Relaxed structures: Im-3m V(100) on F-43m CdTe(100)

5 cells of V(100) on 2 of CdTe(100), with [012] along [001]; the film is strained by −2.0% and −2.0% in the plane and +2.1% along its normal. The learned potential PET-MAD placed the film on the substrate, for up to three pairs of terminations. DFT then relaxed up to 6 Å on each side of the interface, with the rest of the substrate held and the rest of the film rigid, and the same atoms of each slab alone.

The interface (14 Cd, 14 Te and 40 V atoms), relaxed in r2SCAN+rVV10:
68
Lattice="4.6152 4.6152 0 -4.6152 4.6152 0 0 0 46.08" pbc="T T F"
Te -0.323 2.311 7.141
Cd 2.305 2.304 7.105
Te 0.319 6.923 7.137
Cd 0 0.001 8.817
Cd 0 4.618 8.821
Te -2.309 4.63 10.468
Te 2.308 4.602 10.467
Cd -2.308 2.308 12.093
Cd 2.308 2.308 12.093
Te 0 2.308 13.724
Te 0 6.923 13.724
Cd 0 0 15.356
Cd 0 4.615 15.356
Te -2.308 4.615 16.988
Te 2.308 4.615 16.988
Cd -2.308 2.308 18.62
Cd 2.308 2.308 18.62
Te 0 2.308 20.251
Te 0 6.923 20.251
Cd 0 0 21.883
Cd 0 4.615 21.883
Te 2.291 4.339 23.481
Te -2.241 4.937 23.591
Cd 1.858 6.942 24.28
Cd 1.672 3.364 26.176
Cd -1.021 4.681 26.412
Te 0.034 7.489 26.667
Te -1.469 1.72 26.946
V 0.369 2.889 28.495
V -2.674 3.762 28.549
V 0.976 5.448 28.46
V -1.903 6.408 28.461
V 3.918 4.535 28.679
V -1.644 1.843 29.946
V 2.055 3.699 30.027
V -0.752 4.61 29.98
V -3.514 5.522 30.048
V 0.181 7.331 30.011
V 0.208 2.762 31.496
V -2.521 3.646 31.475
V 3.901 4.609 31.484
V 1.133 5.549 31.471
V -1.637 6.448 31.507
V -1.613 1.838 33.027
V 2.082 3.681 33.045
V -0.688 4.6 33.026
V -3.458 5.531 33.045
V 0.246 7.367 33.034
V 0.246 2.755 34.53
V -2.523 3.678 34.53
V 3.938 4.601 34.53
V 1.169 5.524 34.53
V -1.6 6.447 34.53
V -1.601 1.83 36.082
V 2.091 3.676 36.082
V -0.678 4.599 36.082
V -3.447 5.522 36.082
V 0.245 7.368 36.082
V 0.245 2.749 37.6
V -2.524 3.672 37.6
V 3.937 4.595 37.6
V 1.168 5.518 37.6
V -1.601 6.441 37.6
V -1.604 1.821 38.984
V 2.088 3.667 38.984
V -0.681 4.59 38.984
V -3.451 5.513 38.984
V 0.242 7.359 38.984

The strained slab of Im-3m V(100) alone (40 V atoms), relaxed in r2SCAN+rVV10:
40
Lattice="4.6152 4.6152 0 -4.6152 4.6152 0 0 0 24" pbc="T T F"
V 0.218 2.73 6.845
V -2.551 3.653 6.845
V 3.911 4.576 6.845
V 1.142 5.5 6.845
V -1.628 6.423 6.845
V -1.625 1.811 8.188
V 2.067 3.657 8.188
V -0.702 4.58 8.188
V -3.472 5.503 8.188
V 0.221 7.349 8.188
V 0.222 2.737 9.694
V -2.547 3.66 9.694
V 3.914 4.583 9.694
V 1.145 5.506 9.694
V -1.624 6.429 9.694
V -1.623 1.816 11.25
V 2.069 3.662 11.25
V -0.7 4.585 11.25
V -3.469 5.508 11.25
V 0.223 7.354 11.25
V 0.223 2.74 12.738
V -2.546 3.663 12.738
V 3.916 4.586 12.738
V 1.147 5.509 12.738
V -1.623 6.432 12.738
V -1.623 1.815 14.29
V 2.069 3.661 14.29
V -0.7 4.584 14.29
V -3.469 5.507 14.29
V 0.223 7.353 14.29
V 0.222 2.734 15.808
V -2.547 3.657 15.808
V 3.914 4.58 15.808
V 1.145 5.503 15.808
V -1.624 6.426 15.808
V -1.627 1.806 17.191
V 2.065 3.652 17.191
V -0.704 4.575 17.191
V -3.473 5.498 17.191
V 0.219 7.344 17.191

The interface (14 Cd, 14 Te and 40 V atoms), relaxed in r2SCAN+rVV10:
68
Lattice="4.6152 4.6152 0 -4.6152 4.6152 0 0 0 48" pbc="T T F"
Te -0.024 2.299 6.984
Cd 0.013 4.02 9.045
Cd 0.002 0.595 9.055
Te -2.304 4.622 10.569
Te 2.309 4.622 10.58
Cd -2.283 6.926 12.224
Cd 2.286 6.935 12.226
Te 0 2.308 13.846
Te 0 6.923 13.846
Cd 0 0 15.478
Cd 0 4.615 15.478
Te -2.308 4.615 17.11
Te 2.308 4.615 17.11
Cd -2.308 2.308 18.742
Cd 2.308 2.308 18.742
Te 0 2.308 20.373
Te 0 6.923 20.373
Cd 0 0 22.005
Cd 0 4.615 22.005
Te -2.308 4.615 23.637
Te 2.308 4.615 23.637
Cd 2.041 6.956 25.249
Cd -2.046 6.889 25.251
Te -0.003 2.313 26.44
Te -0.002 6.931 27.184
Cd 3.78 5.093 28.349
Cd 0.819 4.153 28.35
Te -2.313 4.63 29.128
V 1.393 2.137 30.624
V -1.411 2.504 30.621
V -0.254 5.631 30.61
V 0.244 8.252 30.617
V 2.298 4.626 30.651
V -2.299 4.635 31.995
V -0.405 0.923 32.116
V 0.412 3.732 32.116
V 1.411 6.494 32.112
V -1.403 7.392 32.115
V 1.409 1.854 33.565
V -1.386 2.809 33.564
V 2.318 4.641 33.635
V -0.459 5.541 33.56
V 0.483 8.355 33.56
V -0.438 0.948 35.128
V 0.471 3.728 35.126
V -2.292 4.646 35.114
V 1.411 6.499 35.125
V -1.379 7.406 35.125
V 1.402 1.879 36.62
V -1.367 2.802 36.62
V 2.325 4.648 36.62
V -0.444 5.571 36.62
V 0.479 8.34 36.62
V -0.445 0.954 38.172
V 0.479 3.723 38.172
V -2.291 4.646 38.172
V 1.402 6.492 38.172
V -1.367 7.415 38.172
V 1.401 1.873 39.69
V -1.368 2.796 39.69
V 2.324 4.642 39.69
V -0.445 5.565 39.69
V 0.478 8.334 39.69
V -0.448 0.945 41.073
V 0.475 3.714 41.073
V -2.294 4.637 41.073
V 1.398 6.483 41.073
V -1.371 7.406 41.073

The slab of F-43m CdTe(100) alone (14 Cd and 14 Te atoms), relaxed in r2SCAN+rVV10:
28
Lattice="4.6152 4.6152 0 -4.6152 4.6152 0 0 0 38.4" pbc="T T F"
Te -0.024 2.299 7.444
Cd 0.002 0.595 9.515
Cd 0.013 4.02 9.505
Te -2.304 4.622 11.029
Te 2.309 4.622 11.04
Cd -2.283 6.926 12.684
Cd 2.286 6.935 12.686
Te 0 2.308 14.306
Te 0 6.923 14.306
Cd 0 0 15.938
Cd 0 4.615 15.938
Te -2.308 4.615 17.57
Te 2.308 4.615 17.57
Cd -2.308 2.308 19.201
Cd 2.308 2.308 19.201
Te 0 2.308 20.833
Te 0 6.923 20.833
Cd 0 0 22.465
Cd 0 4.615 22.465
Te -2.308 4.615 24.097
Te 2.308 4.615 24.097
Cd 2.308 2.328 25.723
Cd 2.311 6.902 25.721
Te 0.001 2.3 27.366
Te 0.002 6.917 27.363
Cd -4.012 4.604 28.902
Cd -0.601 4.608 28.897
Te -2.304 4.626 30.957
